Relaxed structures from a DFT study of AlI3 adsorbed on Al/Co-terminated CoAl(110)

They can include metastable forms and reference structures, such as a clean host or a free molecule. Learned potentials proposed many of the starting structures, and made any amorphous part.

A slab (Al33Co32I3), relaxed in rev-vdW-DF2 with the first 32 atoms held:
68
Lattice="9.8332 0 0 -3.2777 9.2708 0 0 0 22.5" pbc="T T F"
Al 0 0 6
Co 2.458 0 6
Al 4.917 0 6
Co 7.375 0 6
Co -0.819 2.318 6
Al 1.639 2.318 6
Co 4.097 2.318 6
Al 6.555 2.318 6
Al -1.639 4.635 6
Co 0.819 4.635 6
Al 3.278 4.635 6
Co 5.736 4.635 6
Co -2.458 6.953 6
Al 0 6.953 6
Co 2.458 6.953 6
Al 4.917 6.953 6
Co 0.819 1.159 8.007
Al 3.278 1.159 8.007
Co 5.736 1.159 8.007
Al 8.194 1.159 8.007
Al 0 3.477 8.007
Co 2.458 3.477 8.007
Al 4.917 3.477 8.007
Co 7.375 3.477 8.007
Co -0.819 5.794 8.007
Al 1.639 5.794 8.007
Co 4.097 5.794 8.007
Al 6.555 5.794 8.007
Al -1.639 8.112 8.007
Co 0.819 8.112 8.007
Al 3.278 8.112 8.007
Co 5.736 8.112 8.007
Co 7.36 0.007 9.994
Al 9.828 0.003 9.991
Al 1.639 2.317 9.997
Co 4.109 2.305 9.994
Al 6.556 2.318 10.034
Co 9.002 2.33 9.994
Al -1.632 4.645 10.026
Al 3.283 4.631 9.992
Co 5.752 4.628 9.994
Co 0.805 4.652 10.015
Co -2.437 6.944 10.015
Co 2.438 6.962 10.015
Al 4.917 6.953 9.997
Co -0.804 9.254 10.015
Al 1.632 9.261 10.025
Al 0 6.953 10.083
Co 0.795 1.149 11.912
Co 2.483 3.486 11.912
Co 4.097 5.768 11.912
Co 5.737 8.138 11.912
Co 5.706 1.116 11.973
Co 7.405 3.52 11.974
Al 3.2 1.214 12.074
Al 8.197 1.157 12.092
Al 0.078 3.42 12.074
Al 4.914 3.478 12.093
Co -0.828 5.78 12.144
Al 1.694 5.755 12.094
Al 6.477 5.849 12.074
Co 0.83 8.125 12.145
Al 3.357 8.057 12.074
Al -1.693 8.15 12.092
Al -0.001 6.954 14.009
I 5.099 0.253 14.285
I 8.018 4.38 14.284
I -0.004 6.957 16.518

A slab (Al33Co32I3), relaxed in rev-vdW-DF2 with the first 32 atoms held:
68
Lattice="9.8332 0 0 -3.2777 9.2708 0 0 0 22.5" pbc="T T F"
Al 0 0 6
Co 2.458 0 6
Al 4.917 0 6
Co 7.375 0 6
Co -0.819 2.318 6
Al 1.639 2.318 6
Co 4.097 2.318 6
Al 6.555 2.318 6
Al -1.639 4.635 6
Co 0.819 4.635 6
Al 3.278 4.635 6
Co 5.736 4.635 6
Co -2.458 6.953 6
Al 0 6.953 6
Co 2.458 6.953 6
Al 4.917 6.953 6
Co 0.819 1.159 8.007
Al 3.278 1.159 8.007
Co 5.736 1.159 8.007
Al 8.194 1.159 8.007
Al 0 3.477 8.007
Co 2.458 3.477 8.007
Al 4.917 3.477 8.007
Co 7.375 3.477 8.007
Co -0.819 5.794 8.007
Al 1.639 5.794 8.007
Co 4.097 5.794 8.007
Al 6.555 5.794 8.007
Al -1.639 8.112 8.007
Co 0.819 8.112 8.007
Al 3.278 8.112 8.007
Co 5.736 8.112 8.007
Al 4.914 0 10.049
Co 7.364 0.008 9.993
Al 1.643 2.317 10.028
Co 4.085 2.326 10.014
Al 6.555 2.321 10.049
Co 8.996 2.311 10.001
Co 0.822 4.633 9.97
Al 3.28 4.632 10.027
Co 5.744 4.628 10.014
Al 8.172 4.61 10.007
Co -2.442 6.941 9.982
Al 0.016 6.983 10.006
Co 2.459 6.972 10
Al 4.927 6.964 10.008
Co -0.81 9.266 10.014
Al 6.549 9.257 10.009
Co 0.805 1.119 11.918
Co -0.806 5.787 11.866
Co 4.131 5.823 11.917
Co 5.732 8.114 11.949
Co 5.735 1.16 11.96
Al 0.017 3.468 11.99
Co 2.483 3.459 12.042
Al 1.654 5.782 11.987
Al 3.269 1.145 12.09
Al 8.2 1.133 12.129
Al 4.927 3.491 12.09
Co 7.394 3.486 12.096
Al 6.571 5.839 12.117
Al -1.675 8.082 12.117
Co 0.818 8.092 12.095
Al 3.304 8.116 12.129
Al -0.47 5.557 14.056
I 1.869 3.89 14.56
I 7.463 3.726 14.801
I 0.624 7.95 14.807
